Relaxed structures from a DFT study of the aqueous cleavage of the B-O bond of B(OH)2-OSi(OH)3 (a cluster model of borosilicate glass) by water (helped by H2SO4); 3 further explicit waters, its parts already together

They can include metastable forms and fragments. Learned potentials proposed many of the starting structures.

The reactants' complex (1 B, 15 H, 14 O, 1 S and 1 Si atoms, singlet), relaxed in B3LYP-D4 in a continuum of water:
32
pbc="F F F"
O -0.218 -1.279 3.33
Si -0.067 -0.298 2.032
O 0.505 1.085 2.656
O -1.523 -0.056 1.312
O 0.913 -0.971 0.929
B 1.915 -0.954 0
O 2.071 -1.969 -0.894
O 2.819 0.091 0.006
O 1.866 2.516 0.768
O -2.422 0.48 -2.539
S -1.294 -0.416 -2.372
O -1.048 -1.341 -3.462
O -0.069 0.292 -1.956
O -1.727 -1.321 -1.112
O -0.238 -3.479 -0.857
O -0.138 2.637 -0.854
O -2.16 2.525 0.676
H -0.748 -2.085 3.244
H 0.983 1.711 2.061
H -1.68 -0.523 0.458
H 1.321 -2.605 -0.872
H -0.408 -3.929 -0.013
H 0.672 2.667 -0.236
H 2.482 3.253 0.902
H -0.984 2.645 -0.252
H 3.492 0.018 -0.688
H -1.162 -2.156 -1.038
H -0.366 -4.155 -1.543
H -0.12 1.73 -1.31
H 2.395 1.739 0.461
H -2.063 1.588 0.974
H -2.998 2.56 0.189

The products' complex (1 B, 15 H, 14 O, 1 S and 1 Si atoms, singlet), relaxed in B3LYP-D4 in a continuum of water:
32
pbc="F F F"
O 0.995 1.453 1.46
Si -0.385 1.415 2.341
O -0.311 2.203 3.766
O -1.545 2.094 1.427
O -0.63 -0.165 2.717
B -1.815 -1.833 -2.485
O -2.563 -2.965 -2.696
O -2.21 -1.049 -1.424
O 2.927 -0.395 1.494
O 1.098 2.519 -0.89
S 0.179 1.743 -1.906
O 0.861 0.469 -2.22
O -1.094 1.475 -1.215
O 0.067 2.617 -3.048
O -0.746 -1.564 -3.294
O -0.63 -2.026 0.695
O 1.485 -1.433 -0.466
H 1.726 0.793 1.586
H -0.331 3.172 3.78
H -1.504 1.923 0.459
H -2.224 -3.513 -3.42
H -1.79 -0.161 -1.373
H 3.821 -0.074 1.288
H 3.027 -0.979 2.264
H 1.096 2.092 0.034
H 1.275 -0.691 -1.106
H -0.184 -0.816 -3.001
H -1.336 -1.742 0.073
H 0.572 -1.701 0.028
H -0.687 -1.405 1.459
H 2.099 -1.063 0.24
H -1.244 -0.394 3.433

An intermediate (1 B, 15 H, 14 O, 1 S and 1 Si atoms, singlet), relaxed in B3LYP-D4 in a continuum of water:
32
pbc="F F F"
O -1.419 0.039 -3.149
Si -0.097 -0.122 -2.197
O 1.26 0.485 -2.871
O 0.288 -1.693 -1.944
O -0.508 0.595 -0.79
B 0.014 1.837 -0.222
O 0.037 2.864 -1.213
O 1.272 1.561 0.454
O 2.611 -2.13 -0.533
O -1.238 -2.813 -0.012
S -1.777 -2.05 1.113
O -2.387 -0.709 0.522
O -2.889 -2.681 1.784
O -0.703 -1.63 2.04
O -0.975 2.279 0.914
O 1.701 -0.739 1.402
O -1 0.926 3.06
H -1.422 -0.391 -4.018
H 1.288 1.439 -3.045
H -0.276 -2.187 -1.299
H 0.508 3.656 -0.919
H 1.677 2.328 0.884
H 2.11 -1.298 0.634
H 3.39 -1.735 -0.955
H -1.89 2.422 0.619
H -1.682 -0.16 0.054
H -0.885 -0.02 2.816
H -0.985 1.711 1.782
H 0.803 -1.129 1.617
H 1.535 0.221 1.04
H -0.233 1.148 3.611
H 1.874 -2.023 -1.18

An intermediate (1 B, 15 H, 14 O, 1 S and 1 Si atoms, singlet), relaxed in B3LYP-D4 in a continuum of water:
32
pbc="F F F"
O -0.887 -1.827 -2.507
Si 0.02 -0.514 -2.77
O -0.47 0.062 -4.208
O 1.63 -0.748 -2.783
O -0.279 0.549 -1.496
B 0.801 1.486 -0.78
O 1.799 0.525 -0.312
O 1.355 2.366 -1.75
O -0.628 1.051 2.507
O -2.367 -0.717 1.953
S -2.516 -1.111 0.524
O -2.422 0.124 -0.324
O -1.357 -2.001 0.152
O -3.779 -1.799 0.294
O 0.121 2.111 0.336
O 1.038 -1.537 0.963
O 1.199 -0.634 3.444
H -1.068 -2.056 -1.559
H 0.072 0.727 -4.659
H 2.089 -0.479 -1.96
H 2.59 0.954 0.047
H 0.748 3.075 -2.004
H 0.12 0.523 2.913
H -1.357 0.357 2.276
H 0.885 -1.169 4.192
H -1.185 0.407 -0.962
H 2.093 -0.338 3.683
H -0.451 2.851 0.085
H 0.065 -1.711 0.693
H 1.361 -0.693 0.457
H 1.076 -1.306 1.939
H -0.297 1.47 1.616

An intermediate (1 B, 15 H, 14 O, 1 S and 1 Si atoms, singlet), relaxed in B3LYP-D4 in a continuum of water:
32
pbc="F F F"
O -1.572 -0.812 2.512
Si -0.091 -0.356 2.059
O 0.624 0.266 3.377
O 0.805 -1.536 1.404
O -0.312 0.85 0.895
B 0.697 1.85 0.324
O 0.433 1.852 -1.092
O 0.686 3.101 0.984
O 2.974 -0.414 -0.962
O -1.702 -1.365 -1.535
S -0.407 -1.478 -2.224
O -0.045 -0.042 -2.761
O 0.664 -1.857 -1.282
O -0.452 -2.31 -3.405
O -2.685 -2.518 0.805
O 2.05 1.222 0.658
O -2.495 0.867 -0.212
H -2.036 -1.478 1.926
H 1.538 0.582 3.312
H 0.719 -1.708 0.436
H 0.877 2.579 -1.553
H -0.103 3.619 0.769
H 2.204 -0.986 -1.195
H 3.247 0.011 -1.791
H -2.599 1.645 -0.783
H 0.134 0.657 -2.032
H -2.377 -3.428 0.931
H -2.309 -2.235 -0.058
H 2.469 0.545 -0.054
H 2.723 1.862 0.946
H -1.302 0.915 0.42
H -2.358 0.098 -0.819

A reactant or product on its own (10 H, 8 O and 1 S atoms, singlet), relaxed in B3LYP-D4 in a continuum of water:
19
pbc="F F F"
O 1.223 -0.24 2.121
O -1.215 1.903 -0.129
O 1.361 1.421 0.204
O 1.648 -0.105 -1.804
O -1.058 -1.435 1.259
S -1.421 -1.759 -0.125
O -2.348 -2.868 -0.245
O -0.248 -1.89 -0.993
O -2.263 -0.515 -0.668
H 0.433 -0.759 1.828
H 1.961 -0.869 2.139
H -1.407 2.514 -0.861
H -1.652 2.291 0.648
H 1.556 0.835 -0.63
H 1.371 0.768 1.01
H 2.503 -0.563 -1.841
H 0.985 -0.794 -1.554
H 0.4 1.702 0.101
H -1.829 0.363 -0.46
